Relaxed structures: P-4m2 CdZnTe2(100) [zincblende (110)] on Pmn21 Cu2MgSiS4(010)

5 cells of CdZnTe2(100) on 3 of Cu2MgSiS4(010), with [001] along [001]; the film is strained by +1.7% and −3.5% in the plane and +1.5% along its normal. The learned potential PET-MAD placed the film on the substrate, for up to three pairs of terminations. DFT then relaxed up to 6 Å on each side of the interface, with the rest of the substrate held and the rest of the film rigid, and the same atoms of each slab alone.

The interface (25 Cd, 36 Cu, 18 Mg, 72 S, 18 Si, 50 Te and 25 Zn atoms), relaxed in r2SCAN+rVV10:
244
Lattice="6.1539 0 0 0 22.5205 0 0 0 53.76" pbc="T T F"
S 0.742 1.722 6.919
S 0.742 5.784 6.922
S 0.742 9.229 6.919
S 0.742 13.29 6.922
S 0.742 16.735 6.919
S 0.742 20.797 6.922
Cu 2.822 1.859 7.638
Cu 2.821 5.642 7.643
Cu 2.822 9.366 7.638
Cu 2.821 13.149 7.643
Cu 2.822 16.873 7.638
Cu 2.821 20.655 7.643
S 4.043 -0.002 7.828
S 4.043 7.505 7.828
S 4.043 15.012 7.828
Si 0.052 0 7.956
Si 0.052 7.506 7.956
Si 0.052 15.013 7.956
Mg 0.133 3.753 8.152
Mg 0.133 11.259 8.152
Mg 0.133 18.766 8.152
S 3.796 3.752 8.304
S 3.796 11.258 8.304
S 3.796 18.765 8.304
S 0.677 0.004 10.032
S 0.677 7.51 10.032
S 0.677 15.017 10.032
Mg 3.14 0.002 10.131
Mg 3.14 7.508 10.131
Mg 3.14 15.015 10.131
Si 3.122 3.755 10.343
Si 3.122 11.262 10.343
Si 3.122 18.768 10.343
S 0.988 3.755 10.445
S 0.988 11.262 10.445
S 0.988 18.768 10.445
Cu 0.01 1.832 11.21
Cu 0.008 5.68 11.208
Cu 0.01 9.339 11.21
Cu 0.008 13.186 11.208
Cu 0.01 16.846 11.21
Cu 0.008 20.693 11.208
S 3.891 2.024 11.337
S 3.89 5.487 11.335
S 3.891 9.531 11.337
S 3.89 12.994 11.335
S 3.891 17.037 11.337
S 3.89 20.501 11.335
S 0.801 1.72 13.381
S 0.801 5.787 13.381
S 0.801 9.226 13.381
S 0.801 13.294 13.381
S 0.801 16.733 13.381
S 0.801 20.801 13.381
Cu 3.069 1.895 13.483
Cu 3.069 5.612 13.483
Cu 3.069 9.402 13.483
Cu 3.069 13.119 13.483
Cu 3.069 16.909 13.483
Cu 3.069 20.625 13.483
S 4.064 0 14.298
S 4.064 7.507 14.298
S 4.064 15.014 14.298
Si 0.047 0 14.404
Si 0.047 7.507 14.404
Si 0.047 15.014 14.404
Mg 0.06 3.753 14.548
Mg 0.06 11.26 14.548
Mg 0.06 18.767 14.548
S 3.762 3.753 14.644
S 3.762 11.26 14.644
S 3.762 18.767 14.644
S 0.685 0 16.444
S 0.685 7.507 16.444
S 0.685 15.014 16.444
Mg 3.137 0 16.539
Mg 3.137 7.507 16.539
Mg 3.137 15.014 16.539
Si 3.124 3.753 16.683
Si 3.124 11.26 16.683
Si 3.124 18.767 16.683
S 0.987 3.753 16.79
S 0.987 11.26 16.79
S 0.987 18.767 16.79
Cu 6.146 1.858 17.604
Cu 6.146 5.648 17.604
Cu 6.146 9.365 17.604
Cu 6.146 13.155 17.604
Cu 6.146 16.872 17.604
Cu 6.146 20.662 17.604
S 3.878 2.034 17.707
S 3.878 5.473 17.707
S 3.878 9.54 17.707
S 3.878 12.98 17.707
S 3.878 17.047 17.707
S 3.878 20.487 17.707
S 0.827 16.701 19.723
S 0.829 20.829 19.721
S 0.804 1.723 19.751
S 0.812 5.794 19.772
S 0.812 9.215 19.773
S 0.801 13.291 19.757
Cu 3.07 1.878 19.866
Cu 3.078 5.594 19.872
Cu 3.077 9.413 19.872
Cu 3.067 13.133 19.865
Cu 3.09 16.909 19.872
Cu 3.092 20.62 19.873
S 4.071 7.504 20.638
S 4.058 15.015 20.715
S 4.061 22.516 20.712
Si 0.049 0.005 20.766
Si 0.049 7.504 20.82
Si 0.046 15.008 20.774
Mg 0.059 18.765 20.755
Mg 0.059 3.763 20.916
Mg 0.058 11.247 20.917
S 3.765 3.733 21.017
S 3.764 11.277 21.013
S 3.779 18.764 21.04
S 0.677 15.031 22.817
S 0.684 22.509 22.806
S 0.657 7.502 22.877
Mg 3.125 7.506 22.869
Mg 3.152 0.089 22.977
Mg 3.145 14.917 22.977
S 0.965 18.768 22.997
S 0.99 3.656 23.142
Si 3.138 3.812 23.066
Si 3.139 11.199 23.061
S 0.991 11.348 23.143
Si 3.105 18.763 23.072
Cu 5.999 16.952 23.704
Cu 5.994 20.592 23.671
Cu 6.111 5.55 23.916
Cu 6.113 9.453 23.917
Cu 6.123 1.8 24.069
S 3.852 5.519 24.083
S 3.855 9.493 24.078
Cu 6.122 13.205 24.064
S 3.804 17.022 24.142
S 3.808 20.503 24.142
S 3.878 2.125 24.191
S 3.878 12.883 24.189
Te 0.803 0.7 26.327
Te 0.815 14.256 26.334
Te 0.873 5.208 26.388
Te 0.886 9.748 26.385
Te 0.575 18.732 26.403
Cd 2.504 2.917 26.456
Cd 2.515 12.041 26.455
Cd 2.355 16.622 26.505
Cd 2.347 20.854 26.498
Cd 2.317 7.474 26.891
Zn 5.641 0.705 28.606
Te 4.254 2.961 28.609
Zn 5.709 5.173 28.635
Zn 5.715 9.776 28.629
Te 4.262 11.989 28.609
Zn 5.647 14.245 28.608
Te 4.187 16.477 28.601
Te 4.183 20.991 28.596
Te 4.367 7.476 28.68
Zn 5.611 18.734 28.733
Te 0.877 0.712 30.866
Cd 2.574 2.941 30.855
Te 0.93 5.209 30.895
Cd 2.585 7.471 30.858
Te 0.93 9.733 30.894
Cd 2.577 11.998 30.853
Te 0.881 14.229 30.868
Cd 2.554 16.464 30.872
Te 0.907 18.732 30.915
Cd 2.556 21 30.871
Zn 5.638 0.714 33.118
Te 4.227 2.966 33.118
Zn 5.638 5.218 33.118
Te 4.227 7.47 33.118
Zn 5.638 9.722 33.118
Te 4.227 11.974 33.118
Zn 5.638 14.226 33.118
Te 4.227 16.479 33.118
Zn 5.638 18.731 33.118
Te 4.227 20.983 33.118
Te 0.895 0.714 35.366
Cd 2.561 2.966 35.366
Te 0.895 5.218 35.366
Cd 2.561 7.47 35.366
Te 0.895 9.722 35.366
Cd 2.561 11.974 35.366
Te 0.895 14.226 35.366
Cd 2.561 16.479 35.366
Te 0.895 18.731 35.366
Cd 2.561 20.983 35.366
Zn 5.638 0.714 37.614
Te 4.227 2.966 37.614
Zn 5.638 5.218 37.614
Te 4.227 7.47 37.614
Zn 5.638 9.722 37.614
Te 4.227 11.974 37.614
Zn 5.638 14.226 37.614
Te 4.227 16.479 37.614
Zn 5.638 18.731 37.614
Te 4.227 20.983 37.614
Te 0.895 0.714 39.862
Cd 2.561 2.966 39.862
Te 0.895 5.218 39.862
Cd 2.561 7.47 39.862
Te 0.895 9.722 39.862
Cd 2.561 11.974 39.862
Te 0.895 14.226 39.862
Cd 2.561 16.479 39.862
Te 0.895 18.731 39.862
Cd 2.561 20.983 39.862
Zn 5.638 0.714 42.11
Te 4.227 2.966 42.11
Zn 5.638 5.218 42.11
Te 4.227 7.47 42.11
Zn 5.638 9.722 42.11
Te 4.227 11.974 42.11
Zn 5.638 14.226 42.11
Te 4.227 16.479 42.11
Zn 5.638 18.731 42.11
Te 4.227 20.983 42.11
Te 0.963 0.722 44.289
Te 0.963 5.226 44.289
Te 0.963 9.73 44.289
Te 0.963 14.234 44.289
Te 0.963 18.738 44.289
Cd 2.658 2.974 44.474
Cd 2.658 7.478 44.474
Cd 2.658 11.982 44.474
Cd 2.658 16.486 44.474
Cd 2.658 20.99 44.474
Zn 5.229 0.726 46.07
Zn 5.229 5.23 46.07
Zn 5.229 9.734 46.07
Zn 5.229 14.238 46.07
Zn 5.229 18.742 46.07
Te 4.141 2.978 46.861
Te 4.141 7.483 46.861
Te 4.141 11.987 46.861
Te 4.141 16.491 46.861
Te 4.141 20.995 46.861

The strained slab of P-4m2 CdZnTe2(100) [zincblende (110)] alone (25 Cd, 50 Te and 25 Zn atoms), relaxed in r2SCAN+rVV10:
100
Lattice="6.1539 0 0 0 22.5205 0 0 0 34.56" pbc="T T F"
Te 0.664 0.72 6.963
Te 0.663 5.223 6.964
Te 0.665 9.727 6.963
Te 0.664 14.233 6.964
Te 0.664 18.738 6.962
Cd 2.074 2.973 7.674
Cd 2.074 7.475 7.676
Cd 2.074 11.983 7.675
Cd 2.072 16.487 7.674
Cd 2.074 20.991 7.672
Zn 5.65 0.718 9.302
Zn 5.649 5.222 9.302
Zn 5.651 9.725 9.301
Zn 5.649 14.231 9.303
Zn 5.649 18.735 9.301
Te 4.226 2.971 9.393
Te 4.223 7.475 9.395
Te 4.225 11.978 9.394
Te 4.222 16.484 9.394
Te 4.223 20.987 9.392
Te 0.876 0.711 11.592
Cd 2.545 2.961 11.641
Te 0.876 5.216 11.592
Cd 2.543 7.466 11.643
Te 0.877 9.719 11.592
Cd 2.545 11.969 11.642
Te 0.877 14.222 11.593
Cd 2.543 16.473 11.643
Te 0.877 18.727 11.592
Cd 2.543 20.978 11.641
Zn 5.643 0.705 13.855
Te 4.232 2.957 13.855
Zn 5.643 5.209 13.855
Te 4.232 7.461 13.855
Zn 5.643 9.713 13.855
Te 4.232 11.965 13.855
Zn 5.643 14.217 13.855
Te 4.232 16.469 13.855
Zn 5.643 18.721 13.855
Te 4.232 20.973 13.855
Te 0.9 0.705 16.103
Cd 2.567 2.957 16.103
Te 0.9 5.209 16.103
Cd 2.567 7.461 16.103
Te 0.9 9.713 16.103
Cd 2.567 11.965 16.103
Te 0.9 14.217 16.103
Cd 2.567 16.469 16.103
Te 0.9 18.721 16.103
Cd 2.567 20.973 16.103
Zn 5.643 0.705 18.351
Te 4.232 2.957 18.351
Zn 5.643 5.209 18.351
Te 4.232 7.461 18.351
Zn 5.643 9.713 18.351
Te 4.232 11.965 18.351
Zn 5.643 14.217 18.351
Te 4.232 16.469 18.351
Zn 5.643 18.721 18.351
Te 4.232 20.973 18.351
Te 0.9 0.705 20.599
Cd 2.567 2.957 20.599
Te 0.9 5.209 20.599
Cd 2.567 7.461 20.599
Te 0.9 9.713 20.599
Cd 2.567 11.965 20.599
Te 0.9 14.217 20.599
Cd 2.567 16.469 20.599
Te 0.9 18.721 20.599
Cd 2.567 20.973 20.599
Zn 5.643 0.705 22.847
Te 4.232 2.957 22.847
Zn 5.643 5.209 22.847
Te 4.232 7.461 22.847
Zn 5.643 9.713 22.847
Te 4.232 11.965 22.847
Zn 5.643 14.217 22.847
Te 4.232 16.469 22.847
Zn 5.643 18.721 22.847
Te 4.232 20.973 22.847
Te 0.969 0.712 25.026
Te 0.969 5.216 25.026
Te 0.969 9.72 25.026
Te 0.969 14.225 25.026
Te 0.969 18.729 25.026
Cd 2.664 2.965 25.211
Cd 2.664 7.469 25.211
Cd 2.664 11.973 25.211
Cd 2.664 16.477 25.211
Cd 2.664 20.981 25.211
Zn 5.235 0.717 26.807
Zn 5.235 5.221 26.807
Zn 5.235 9.725 26.807
Zn 5.235 14.229 26.807
Zn 5.235 18.733 26.807
Te 4.146 2.969 27.598
Te 4.146 7.473 27.598
Te 4.146 11.977 27.598
Te 4.146 16.481 27.598
Te 4.146 20.985 27.598

The interface (25 Cd, 36 Cu, 18 Mg, 72 S, 18 Si, 50 Te and 25 Zn atoms), relaxed in r2SCAN+rVV10:
244
Lattice="6.1539 0 0 0 22.5205 0 0 0 53.76" pbc="T T F"
S 0.742 1.722 7.003
S 0.742 5.784 7.005
S 0.742 9.229 7.003
S 0.742 13.29 7.005
S 0.742 16.735 7.003
S 0.742 20.797 7.005
Cu 2.822 1.859 7.722
Cu 2.821 5.642 7.726
Cu 2.822 9.366 7.722
Cu 2.821 13.149 7.726
Cu 2.822 16.873 7.722
Cu 2.821 20.655 7.726
S 4.043 -0.002 7.912
S 4.043 7.505 7.912
S 4.043 15.012 7.912
Si 0.052 0 8.04
Si 0.052 7.506 8.04
Si 0.052 15.013 8.04
Mg 0.133 3.753 8.236
Mg 0.133 11.259 8.236
Mg 0.133 18.766 8.236
S 3.796 3.752 8.388
S 3.796 11.258 8.388
S 3.796 18.765 8.388
S 0.677 0.004 10.116
S 0.677 7.51 10.116
S 0.677 15.017 10.116
Mg 3.14 0.002 10.215
Mg 3.14 7.508 10.215
Mg 3.14 15.015 10.215
Si 3.122 3.755 10.426
Si 3.122 11.262 10.426
Si 3.122 18.768 10.426
S 0.988 3.755 10.529
S 0.988 11.262 10.529
S 0.988 18.768 10.529
Cu 0.01 1.832 11.294
Cu 0.008 5.68 11.292
Cu 0.01 9.339 11.294
Cu 0.008 13.186 11.292
Cu 0.01 16.846 11.294
Cu 0.008 20.693 11.292
S 3.891 2.024 11.421
S 3.89 5.487 11.419
S 3.891 9.531 11.421
S 3.89 12.994 11.419
S 3.891 17.037 11.421
S 3.89 20.501 11.419
S 0.801 1.72 13.465
S 0.801 5.787 13.465
S 0.801 9.226 13.465
S 0.801 13.294 13.465
S 0.801 16.733 13.465
S 0.801 20.801 13.465
Cu 3.069 1.895 13.567
Cu 3.069 5.612 13.567
Cu 3.069 9.402 13.567
Cu 3.069 13.119 13.567
Cu 3.069 16.909 13.567
Cu 3.069 20.625 13.567
S 4.064 0 14.382
S 4.064 7.507 14.382
S 4.064 15.014 14.382
Si 0.047 0 14.488
Si 0.047 7.507 14.488
Si 0.047 15.014 14.488
Mg 0.06 3.753 14.632
Mg 0.06 11.26 14.632
Mg 0.06 18.767 14.632
S 3.762 3.753 14.727
S 3.762 11.26 14.727
S 3.762 18.767 14.727
S 0.685 0 16.528
S 0.685 7.507 16.528
S 0.685 15.014 16.528
Mg 3.137 0 16.623
Mg 3.137 7.507 16.623
Mg 3.137 15.014 16.623
Si 3.124 3.753 16.767
Si 3.124 11.26 16.767
Si 3.124 18.767 16.767
S 0.987 3.753 16.874
S 0.987 11.26 16.874
S 0.987 18.767 16.874
Cu 6.146 1.858 17.688
Cu 6.146 5.648 17.688
Cu 6.146 9.365 17.688
Cu 6.146 13.155 17.688
Cu 6.146 16.872 17.688
Cu 6.146 20.662 17.688
S 3.878 2.034 17.791
S 3.878 5.473 17.791
S 3.878 9.54 17.791
S 3.878 12.98 17.791
S 3.878 17.047 17.791
S 3.878 20.487 17.791
S 0.799 1.702 19.839
S 0.852 5.795 19.837
S 0.852 9.222 19.835
S 0.8 13.306 19.833
S 0.818 16.706 19.798
S 0.817 20.828 19.8
Cu 3.066 1.851 19.949
Cu 3.067 13.16 19.948
Cu 3.118 5.576 19.972
Cu 3.118 9.44 19.972
Cu 3.085 16.918 19.963
Cu 3.085 20.615 19.963
S 4.116 7.508 20.688
Si 0.031 15.017 20.849
S 4.04 15.03 20.846
Mg 0.018 18.767 20.797
S 4.039 22.503 20.847
Si 0.093 7.509 20.876
Si 0.03 22.512 20.859
Mg 0.099 3.767 20.982
Mg 0.098 11.246 20.982
S 3.808 3.699 21.096
S 3.807 11.316 21.1
S 3.753 18.767 21.179
S 0.73 7.514 22.919
Mg 3.192 7.51 22.928
S 0.661 15.051 22.886
S 0.658 22.47 22.898
S 0.914 18.761 23.032
Mg 3.132 0.131 23.137
Si 3.207 3.822 23.15
Mg 3.136 14.895 23.138
S 1.058 3.634 23.192
Si 3.203 11.197 23.154
S 1.055 11.391 23.192
Si 3.05 18.775 23.206
Cu 5.926 16.953 23.774
Cu 5.94 20.558 23.82
Cu 0.068 5.555 23.944
Cu 0.065 9.472 23.948
Cu 0.002 1.807 24.142
S 3.965 5.535 24.114
S 3.961 9.484 24.121
Cu 6.151 13.213 24.155
S 3.744 17.035 24.315
S 3.744 20.513 24.316
S 3.916 2.175 24.362
S 3.91 12.848 24.365
Te 1.048 0.744 26.303
Te 1.143 5.293 26.327
Te 1.135 9.766 26.332
Te 1.038 14.321 26.3
Te 0.753 18.807 26.396
Zn 2.511 2.936 26.484
Zn 2.505 12.125 26.477
Zn 2.313 16.713 26.48
Zn 2.328 20.881 26.493
Zn 2.242 7.532 27.036
Cd 5.608 0.729 28.6
Cd 5.667 5.213 28.573
Cd 5.66 9.856 28.578
Cd 5.596 14.339 28.598
Te 3.861 16.546 28.626
Te 3.872 21.046 28.635
Te 3.971 3.003 28.664
Te 3.961 12.064 28.662
Te 4.086 7.532 28.811
Cd 5.526 18.793 28.79
Te 1.09 0.785 30.88
Zn 2.523 3.029 30.9
Te 1.115 5.274 30.889
Zn 2.511 7.532 30.939
Te 1.115 9.791 30.89
Zn 2.518 12.039 30.902
Te 1.085 14.283 30.876
Zn 2.504 16.516 30.907
Te 1.129 18.793 30.936
Zn 2.504 21.07 30.908
Cd 5.599 0.777 33.147
Te 3.933 3.029 33.147
Cd 5.599 5.281 33.147
Te 3.933 7.533 33.147
Cd 5.599 9.785 33.147
Te 3.933 12.037 33.147
Cd 5.599 14.289 33.147
Te 3.933 16.541 33.147
Cd 5.599 18.793 33.147
Te 3.933 21.045 33.147
Te 1.111 0.777 35.395
Zn 2.522 3.029 35.395
Te 1.111 5.281 35.395
Zn 2.522 7.533 35.395
Te 1.111 9.785 35.395
Zn 2.522 12.037 35.395
Te 1.111 14.289 35.395
Zn 2.522 16.541 35.395
Te 1.111 18.793 35.395
Zn 2.522 21.045 35.395
Cd 5.599 0.777 37.643
Te 3.933 3.029 37.643
Cd 5.599 5.281 37.643
Te 3.933 7.533 37.643
Cd 5.599 9.785 37.643
Te 3.933 12.037 37.643
Cd 5.599 14.289 37.643
Te 3.933 16.541 37.643
Cd 5.599 18.793 37.643
Te 3.933 21.045 37.643
Te 1.111 0.777 39.891
Zn 2.522 3.029 39.891
Te 1.111 5.281 39.891
Zn 2.522 7.533 39.891
Te 1.111 9.785 39.891
Zn 2.522 12.037 39.891
Te 1.111 14.289 39.891
Zn 2.522 16.541 39.891
Te 1.111 18.793 39.891
Zn 2.522 21.045 39.891
Cd 5.599 0.777 42.139
Te 3.933 3.029 42.139
Cd 5.599 5.281 42.139
Te 3.933 7.533 42.139
Cd 5.599 9.785 42.139
Te 3.933 12.037 42.139
Cd 5.599 14.289 42.139
Te 3.933 16.541 42.139
Cd 5.599 18.793 42.139
Te 3.933 21.045 42.139
Te 1.137 0.786 44.368
Zn 2.565 3.038 44.434
Te 1.137 5.29 44.368
Zn 2.565 7.542 44.434
Te 1.137 9.794 44.368
Zn 2.565 12.046 44.434
Te 1.137 14.299 44.368
Zn 2.565 16.55 44.434
Te 1.137 18.802 44.368
Zn 2.565 21.054 44.434
Cd 5.136 0.788 46.082
Cd 5.136 5.292 46.082
Cd 5.136 9.796 46.082
Cd 5.136 14.3 46.082
Cd 5.136 18.804 46.082
Te 3.719 3.038 46.78
Te 3.719 7.543 46.78
Te 3.719 12.047 46.78
Te 3.719 16.551 46.78
Te 3.719 21.055 46.78

The strained slab of P-4m2 CdZnTe2(100) [zincblende (110)] alone (25 Cd, 50 Te and 25 Zn atoms), relaxed in r2SCAN+rVV10:
100
Lattice="6.1539 0 0 0 22.5205 0 0 0 34.56" pbc="T T F"
Te 0.996 0.787 6.962
Te 0.997 5.291 6.962
Te 0.997 9.796 6.963
Te 0.997 14.302 6.963
Te 0.995 18.802 6.96
Zn 2.076 3.038 7.772
Zn 2.077 7.543 7.773
Zn 2.076 12.049 7.773
Zn 2.079 16.552 7.769
Zn 2.076 21.054 7.773
Cd 5.638 0.782 9.325
Cd 5.637 5.286 9.325
Cd 5.637 9.791 9.325
Cd 5.637 14.295 9.325
Cd 5.638 18.798 9.324
Te 3.955 3.034 9.563
Te 3.955 7.538 9.563
Te 3.955 12.043 9.564
Te 3.956 16.547 9.561
Te 3.957 21.05 9.563
Te 1.075 0.775 11.682
Te 1.075 5.28 11.682
Te 1.075 9.784 11.682
Te 1.075 14.288 11.682
Te 1.075 18.791 11.682
Zn 2.488 3.026 11.769
Zn 2.488 7.531 11.769
Zn 2.488 12.035 11.769
Zn 2.489 16.538 11.768
Zn 2.489 21.043 11.769
Cd 5.599 0.771 13.967
Te 3.933 3.023 13.967
Cd 5.599 5.275 13.967
Te 3.933 7.527 13.967
Cd 5.599 9.779 13.967
Te 3.933 12.031 13.967
Cd 5.599 14.283 13.967
Te 3.933 16.535 13.967
Cd 5.599 18.787 13.967
Te 3.933 21.039 13.967
Te 1.111 0.771 16.215
Zn 2.522 3.023 16.215
Te 1.111 5.275 16.215
Zn 2.522 7.527 16.215
Te 1.111 9.779 16.215
Zn 2.522 12.031 16.215
Te 1.111 14.283 16.215
Zn 2.522 16.535 16.215
Te 1.111 18.787 16.215
Zn 2.522 21.039 16.215
Cd 5.599 0.771 18.463
Te 3.933 3.023 18.463
Cd 5.599 5.275 18.463
Te 3.933 7.527 18.463
Cd 5.599 9.779 18.463
Te 3.933 12.031 18.463
Cd 5.599 14.283 18.463
Te 3.933 16.535 18.463
Cd 5.599 18.787 18.463
Te 3.933 21.039 18.463
Te 1.111 0.771 20.711
Zn 2.522 3.023 20.711
Te 1.111 5.275 20.711
Zn 2.522 7.527 20.711
Te 1.111 9.779 20.711
Zn 2.522 12.031 20.711
Te 1.111 14.283 20.711
Zn 2.522 16.535 20.711
Te 1.111 18.787 20.711
Zn 2.522 21.039 20.711
Cd 5.599 0.771 22.959
Te 3.933 3.023 22.959
Cd 5.599 5.275 22.959
Te 3.933 7.527 22.959
Cd 5.599 9.779 22.959
Te 3.933 12.031 22.959
Cd 5.599 14.283 22.959
Te 3.933 16.535 22.959
Cd 5.599 18.787 22.959
Te 3.933 21.039 22.959
Te 1.138 0.78 25.188
Te 1.138 5.284 25.188
Te 1.138 9.788 25.188
Te 1.138 14.292 25.188
Te 1.138 18.796 25.188
Zn 2.565 3.031 25.254
Zn 2.565 7.536 25.254
Zn 2.565 12.04 25.254
Zn 2.565 16.544 25.254
Zn 2.565 21.048 25.254
Cd 5.136 0.782 26.902
Cd 5.136 5.286 26.902
Cd 5.136 9.79 26.902
Cd 5.136 14.294 26.902
Cd 5.136 18.798 26.902
Te 3.719 3.032 27.6
Te 3.719 7.536 27.6
Te 3.719 12.04 27.6
Te 3.719 16.544 27.6
Te 3.719 21.049 27.6
